Relaxed structures: Ibam SiSe2(110) on Fdd2 Sr3P4(110)

2 cells of SiSe2(110) on 1 of Sr3P4(110), with [001] along [001]; the film is strained by −0.2% and −1.1% in the plane and +0.6% along its normal. The learned potential PET-MAD placed the film on the substrate, for up to three pairs of terminations. DFT then relaxed up to 6 Å on each side of the interface, with the rest of the substrate held and the rest of the film rigid, and the same atoms of each slab alone.

The interface (32 P, 32 Se, 16 Si and 24 Sr atoms), relaxed in r2SCAN+rVV10:
104
Lattice="5.837 0 0 0 11.2349 0 0 0 56" pbc="T T F"
P 1.218 2.711 7.15
Sr 0.048 0.093 7.928
Sr 1.423 5.525 7.963
P 1.481 8.572 8.702
P 2.832 10.353 8.735
P 5.675 3.039 8.822
Sr 2.848 2.288 9.651
Sr 4.361 8.088 9.909
P 2.929 5.511 10.514
P 1.447 7.202 10.555
P 5.812 1.627 10.659
Sr 0.012 4.585 11.548
Sr 1.481 10.211 11.562
P 1.431 1.933 12.335
P 4.322 9.467 12.616
Sr 4.386 1.211 13.329
Sr 2.927 6.787 13.38
P 4.368 4.193 14.333
P 5.782 5.913 14.313
P 2.909 9.78 14.308
Sr 1.438 3.446 15.209
Sr 5.815 9.064 15.209
P 5.782 0.98 16.106
P 4.368 2.7 16.086
P 2.909 8.348 16.111
Sr 2.927 0.106 17.039
Sr 4.386 5.682 17.09
P 4.322 8.661 17.803
P 1.404 4.935 18.127
Sr 1.467 7.914 18.841
Sr 0.008 2.255 18.891
P 2.863 1.381 19.825
P 5.828 5.248 19.819
P 1.45 10.896 19.844
Sr 2.897 4.532 20.721
Sr 4.356 10.149 20.721
P 5.828 3.816 21.623
P 2.863 7.682 21.617
P 1.45 9.403 21.598
Sr 1.467 1.15 22.601
Sr 0.008 6.809 22.551
P 1.419 4.137 23.3
P 4.342 0.416 23.615
Sr 4.413 3.361 24.377
Sr 2.944 8.992 24.394
P 2.868 0.731 25.301
P 4.383 6.367 25.396
P 0.032 8.048 25.411
Sr 1.477 5.491 26.057
Sr 5.72 0.09 26.316
P 2.725 10.513 27.072
P 5.793 3.18 27.168
P 4.471 4.963 27.222
Sr 4.446 8.051 28.028
Sr 2.94 2.307 28.112
P 3.992 10.829 28.819
Se 2.921 6.099 30.102
Se 1.007 0.457 30.18
Se 0.025 8.392 31.038
Se 3.802 2.813 31.252
Si 4.434 6.732 31.744
Si 5.301 1.135 31.768
Si 1.498 6.784 31.776
Si 2.385 1.113 31.88
Se 0.067 5.139 32.418
Se 3.868 10.807 32.614
Se 2.996 7.318 33.41
Se 0.879 1.726 33.477
Se 3.43 3.589 35.13
Se 0.511 9.206 35.13
Se 0.51 5.59 36.392
Se 3.428 11.207 36.392
Si 1.973 3.908 36.858
Si 4.884 3.908 36.859
Si 1.965 9.525 36.859
Si 4.892 9.526 36.858
Se 0.511 2.228 37.33
Se 3.429 7.845 37.33
Se 3.429 4.221 38.588
Se 0.51 9.838 38.588
Se 3.43 0.447 40.259
Se 0.511 6.064 40.259
Se 0.51 2.447 41.521
Se 3.428 8.065 41.521
Si 1.973 0.766 41.986
Si 4.884 0.765 41.987
Si 1.965 6.383 41.987
Si 4.892 6.384 41.986
Se 3.429 4.703 42.458
Se 0.511 10.32 42.458
Se 3.429 1.078 43.716
Se 0.51 6.696 43.716
Se 0.511 2.916 45.396
Se 3.429 8.533 45.396
Se 3.426 4.872 46.796
Se 0.507 10.489 46.796
Si 1.965 3.156 47.132
Si 4.887 3.154 47.131
Si 1.969 8.771 47.131
Si 4.884 8.773 47.132
Se 3.424 1.445 47.502
Se 0.505 7.062 47.502
Se 0.507 3.393 48.863
Se 3.426 9.01 48.863

The strained slab of Ibam SiSe2(110) alone (32 Se and 16 Si atoms), relaxed in r2SCAN+rVV10:
48
Lattice="5.837 0 0 0 11.2349 0 0 0 32" pbc="T T F"
Se 0.497 1.248 6.571
Se 3.419 6.868 6.569
Se 3.416 3.21 7.921
Se 0.5 8.828 7.919
Si 1.954 1.5 8.301
Si 4.878 1.5 8.301
Si 1.963 7.119 8.3
Si 4.875 7.118 8.299
Se 0.5 5.401 8.644
Se 3.416 11.017 8.646
Se 0.498 1.751 10.041
Se 3.419 7.369 10.04
Se 3.432 3.57 11.707
Se 0.513 9.188 11.707
Se 0.512 5.571 12.969
Se 3.431 11.188 12.969
Si 1.976 3.889 13.434
Si 4.886 3.889 13.435
Si 1.967 9.506 13.435
Si 4.894 9.507 13.434
Se 0.513 2.209 13.906
Se 3.431 7.826 13.906
Se 3.431 4.202 15.164
Se 0.512 9.819 15.164
Se 3.432 0.428 16.835
Se 0.513 6.045 16.835
Se 0.512 2.429 18.097
Se 3.431 8.046 18.097
Si 1.976 0.747 18.562
Si 4.886 0.747 18.564
Si 1.967 6.364 18.564
Si 4.894 6.365 18.562
Se 3.431 4.684 19.034
Se 0.513 10.301 19.034
Se 3.431 1.06 20.292
Se 0.512 6.677 20.292
Se 0.513 2.897 21.972
Se 3.431 8.514 21.972
Se 3.428 4.853 23.373
Se 0.509 10.471 23.373
Si 1.967 3.137 23.708
Si 4.89 3.135 23.707
Si 1.971 8.753 23.707
Si 4.886 8.755 23.708
Se 3.426 1.426 24.078
Se 0.507 7.043 24.078
Se 0.51 3.374 25.439
Se 3.428 8.992 25.439
